Relaxed structures from a DFT study of a free-standing (100) film of 6 cation layers cut from α-PbO2-type (Pbcn) SnO2; indexed on a 4.7 × 5.7 × 5.2 Å cell, bare

They can include metastable forms, forms that only their symmetry keeps from distorting, and reference structures, such as a clean host or a free molecule. Many lattices were held, and may come from another functional. Learned potentials proposed many of the starting structures, and made any amorphous part.

A film (24 O and 12 Sn atoms), relaxed in r2SCAN+rVV10:
36
Lattice="5.2296 0 0 0 5.7302 0 0 0 27.9" pbc="T T F"
O 0.401 0.588 6.981
O 3.016 5.15 6.981
Sn 4.015 0.762 8.074
Sn 1.4 4.976 8.074
O 2.288 0.7 9.217
O 4.903 5.039 9.217
O 4.805 2.239 9.274
O 2.19 3.5 9.274
Sn 1.287 1.963 10.414
Sn 3.902 3.776 10.414
O 3.007 2.269 11.518
O 0.392 3.469 11.518
O 0.401 0.628 11.677
O 3.015 5.111 11.677
Sn 3.913 0.946 12.769
Sn 1.299 4.793 12.769
O 2.193 0.623 13.853
O 4.807 5.116 13.853
O 4.807 2.251 14.047
O 2.193 3.488 14.047
Sn 1.299 1.928 15.131
Sn 3.913 3.811 15.131
O 3.015 2.246 16.223
O 0.401 3.493 16.223
O 0.392 0.604 16.382
O 3.007 5.134 16.382
Sn 3.902 0.911 17.486
Sn 1.288 4.828 17.486
O 2.19 0.635 18.626
O 4.805 5.104 18.626
O 4.903 2.173 18.683
O 2.288 3.565 18.683
Sn 1.4 2.111 19.826
Sn 4.015 3.627 19.826
O 3.016 2.285 20.919
O 0.401 3.453 20.919
